Relaxed structures from a DFT study of cyclo[CH(O)CHCH2CH2CHCH] adsorbed on Ir(211)

They can include metastable forms and reference structures, such as a clean host or a free molecule. Learned potentials proposed many of the starting structures, and made any amorphous part.

A slab (C6H8Ir72O), relaxed in rev-vdW-DF2 with the first 36 atoms held:
87
Lattice="10.5678 0 0 -2.1136 10.3543 0 0 0 25" pbc="T T F"
Ir 9.511 0.863 6
Ir 7.397 2.589 6
Ir 5.284 4.314 6
Ir 3.17 6.04 6
Ir 1.057 7.766 6
Ir -1.057 9.492 6
Ir 3.523 0 6.788
Ir 1.409 1.726 6.788
Ir -0.705 3.451 6.788
Ir 7.75 5.177 6.788
Ir 5.636 6.903 6.788
Ir 3.523 8.629 6.788
Ir 5.988 0.863 7.575
Ir 3.875 2.589 7.575
Ir 1.761 4.314 7.575
Ir -0.352 6.04 7.575
Ir 8.102 7.766 7.575
Ir 5.988 9.492 7.575
Ir 0 0 8.363
Ir 8.454 1.726 8.363
Ir 6.341 3.451 8.363
Ir 4.227 5.177 8.363
Ir 2.114 6.903 8.363
Ir 0 8.629 8.363
Ir 2.466 0.863 9.151
Ir 0.352 2.589 9.151
Ir 8.806 4.314 9.151
Ir 6.693 6.04 9.151
Ir 4.579 7.766 9.151
Ir 2.466 9.492 9.151
Ir 7.045 0 9.938
Ir 4.932 1.726 9.938
Ir 2.818 3.451 9.938
Ir 0.705 5.177 9.938
Ir -1.409 6.903 9.938
Ir 7.045 8.629 9.938
Ir 9.495 0.846 10.714
Ir 7.386 2.574 10.716
Ir 5.273 4.3 10.72
Ir 3.159 6.026 10.714
Ir 1.042 7.745 10.719
Ir -1.073 9.469 10.728
Ir 1.393 10.334 11.447
Ir 1.386 1.698 11.456
Ir 9.841 3.437 11.451
Ir 7.715 5.17 11.504
Ir 5.636 6.867 11.499
Ir 3.513 8.605 11.451
Ir 5.997 9.494 12.25
Ir 5.997 0.866 12.255
Ir 3.882 2.595 12.252
Ir 1.762 4.326 12.251
Ir -0.362 6.059 12.281
Ir 8.112 7.759 12.308
Ir 8.465 1.715 13.141
Ir 6.34 3.44 13.123
Ir 4.212 5.172 13.113
Ir 2.113 6.914 13.146
Ir 0.007 8.646 13.125
Ir 8.452 10.345 13.143
Ir 2.462 0.849 13.773
Ir 0.34 2.567 13.777
Ir 8.827 4.259 13.77
Ir 4.544 7.78 13.768
Ir 2.452 9.48 13.776
Ir 6.671 6.024 13.878
Ir 4.87 1.654 14.504
Ir 2.761 3.373 14.5
Ir 0.69 5.076 14.49
Ir 6.968 8.611 14.548
Ir 4.857 10.316 14.493
Ir 9.158 6.831 14.564
O 6.345 5.753 15.83
H -1.108 9.496 16.271
C 8.579 6.316 16.573
C -1.02 7.365 16.637
C 6.787 8.069 16.566
C 7.093 6.57 16.72
H 8.889 5.289 16.794
H 0.017 7.068 16.834
H 5.733 8.239 16.842
C -1.375 8.775 17.064
C 7.711 8.909 17.444
H 7.402 9.965 17.419
H 6.771 6.241 17.734
H -0.743 9.037 17.93
H 7.581 8.569 18.493

A slab (C6H8Ir72O), relaxed in rev-vdW-DF2 with the first 36 atoms held:
87
Lattice="10.5678 0 0 -2.1136 10.3543 0 0 0 25" pbc="T T F"
Ir 9.511 0.863 6
Ir 7.397 2.589 6
Ir 5.284 4.314 6
Ir 3.17 6.04 6
Ir 1.057 7.766 6
Ir -1.057 9.492 6
Ir 3.523 0 6.788
Ir 1.409 1.726 6.788
Ir -0.705 3.451 6.788
Ir 7.75 5.177 6.788
Ir 5.636 6.903 6.788
Ir 3.523 8.629 6.788
Ir 5.988 0.863 7.575
Ir 3.875 2.589 7.575
Ir 1.761 4.314 7.575
Ir -0.352 6.04 7.575
Ir 8.102 7.766 7.575
Ir 5.988 9.492 7.575
Ir 0 0 8.363
Ir 8.454 1.726 8.363
Ir 6.341 3.451 8.363
Ir 4.227 5.177 8.363
Ir 2.114 6.903 8.363
Ir 0 8.629 8.363
Ir 2.466 0.863 9.151
Ir 0.352 2.589 9.151
Ir 8.806 4.314 9.151
Ir 6.693 6.04 9.151
Ir 4.579 7.766 9.151
Ir 2.466 9.492 9.151
Ir 7.045 0 9.938
Ir 4.932 1.726 9.938
Ir 2.818 3.451 9.938
Ir 0.705 5.177 9.938
Ir -1.409 6.903 9.938
Ir 7.045 8.629 9.938
Ir 9.495 0.849 10.72
Ir 7.388 2.577 10.718
Ir 5.273 4.298 10.719
Ir 3.157 6.021 10.719
Ir 1.041 7.743 10.724
Ir -1.072 9.473 10.713
Ir 1.394 10.326 11.448
Ir 1.385 1.709 11.454
Ir 9.839 3.438 11.484
Ir 7.746 5.143 11.485
Ir 5.628 6.881 11.452
Ir 3.496 8.601 11.455
Ir 5.997 0.874 12.252
Ir 3.87 2.605 12.264
Ir 1.758 4.333 12.256
Ir -0.354 6.022 12.317
Ir 8.124 7.753 12.266
Ir 5.996 9.498 12.252
Ir 8.449 1.736 13.131
Ir 6.342 3.45 13.14
Ir 4.227 5.196 13.143
Ir 0 8.609 13.142
Ir -2.107 10.347 13.14
Ir 2.104 6.891 13.151
Ir 2.461 0.828 13.764
Ir 0.371 2.546 13.751
Ir 6.656 6.046 13.763
Ir 4.561 7.756 13.774
Ir 2.453 9.482 13.772
Ir 8.783 4.312 13.933
Ir 4.873 1.646 14.499
Ir 2.815 3.358 14.488
Ir 9.108 6.947 14.541
Ir 6.951 8.603 14.485
Ir 4.866 10.285 14.502
Ir 0.694 5.071 14.633
H 0.279 1.997 15.849
C 8.542 4.164 16.085
H 7.451 4.243 16.218
H 8.554 1.996 16.251
O 8.772 6.603 16.419
C 0.794 3.994 16.573
C -0.002 2.704 16.677
C 9.041 2.869 16.717
C 0.158 5.264 16.702
C 9.216 5.325 16.839
H 1.84 3.921 16.907
H 0.699 6.107 17.147
H 0.349 2.156 17.572
H 8.715 2.878 17.776
H 8.938 5.247 17.915

A slab (C6H8Ir72O), relaxed in rev-vdW-DF2 with the first 36 atoms held:
87
Lattice="10.5678 0 0 -2.1136 10.3543 0 0 0 25" pbc="T T F"
Ir 9.511 0.863 6
Ir 7.397 2.589 6
Ir 5.284 4.314 6
Ir 3.17 6.04 6
Ir 1.057 7.766 6
Ir -1.057 9.492 6
Ir 3.523 0 6.788
Ir 1.409 1.726 6.788
Ir -0.705 3.451 6.788
Ir 7.75 5.177 6.788
Ir 5.636 6.903 6.788
Ir 3.523 8.629 6.788
Ir 5.988 0.863 7.575
Ir 3.875 2.589 7.575
Ir 1.761 4.314 7.575
Ir -0.352 6.04 7.575
Ir 8.102 7.766 7.575
Ir 5.988 9.492 7.575
Ir 0 0 8.363
Ir 8.454 1.726 8.363
Ir 6.341 3.451 8.363
Ir 4.227 5.177 8.363
Ir 2.114 6.903 8.363
Ir 0 8.629 8.363
Ir 2.466 0.863 9.151
Ir 0.352 2.589 9.151
Ir 8.806 4.314 9.151
Ir 6.693 6.04 9.151
Ir 4.579 7.766 9.151
Ir 2.466 9.492 9.151
Ir 7.045 0 9.938
Ir 4.932 1.726 9.938
Ir 2.818 3.451 9.938
Ir 0.705 5.177 9.938
Ir -1.409 6.903 9.938
Ir 7.045 8.629 9.938
Ir 9.498 0.849 10.719
Ir 7.379 2.577 10.719
Ir 5.269 4.298 10.714
Ir 3.16 6.028 10.719
Ir 1.043 7.754 10.719
Ir -1.069 9.469 10.714
Ir 7.729 5.162 11.448
Ir 1.386 1.699 11.455
Ir 9.842 3.431 11.454
Ir 5.604 6.891 11.479
Ir 3.501 8.607 11.503
Ir 1.404 10.322 11.48
Ir 3.886 2.59 12.247
Ir 6.013 0.846 12.284
Ir 1.761 4.329 12.255
Ir -0.349 6.054 12.254
Ir 8.082 7.794 12.273
Ir 5.979 9.496 12.271
Ir 10.56 0.006 13.137
Ir 8.452 1.722 13.125
Ir 6.354 3.456 13.145
Ir 4.227 5.176 13.134
Ir 2.106 6.895 13.107
Ir -0.003 8.634 13.13
Ir 2.437 0.864 13.769
Ir 0.345 2.586 13.776
Ir 8.797 4.299 13.774
Ir 6.697 6.006 13.76
Ir 4.567 7.723 13.877
Ir 2.426 9.48 13.883
Ir 4.835 1.738 14.484
Ir 2.759 3.39 14.495
Ir 0.628 5.11 14.499
Ir 9.099 6.83 14.491
Ir 6.953 0.021 14.606
Ir 7.089 8.534 14.56
H 2.909 5.998 16.037
C 4.515 7.437 16.013
C 2.413 9.301 16.047
H 1.161 7.539 16.123
O 6.051 9.409 16.1
H 5.317 6.708 16.209
H 1.644 10.033 16.33
C 3.785 9.798 16.376
C 3.208 6.905 16.59
C 2.062 7.935 16.622
C 4.854 8.759 16.68
H 5.933 0.316 17.047
H 3.417 6.566 17.624
H 1.764 8.113 17.673
H 5.064 8.611 17.76
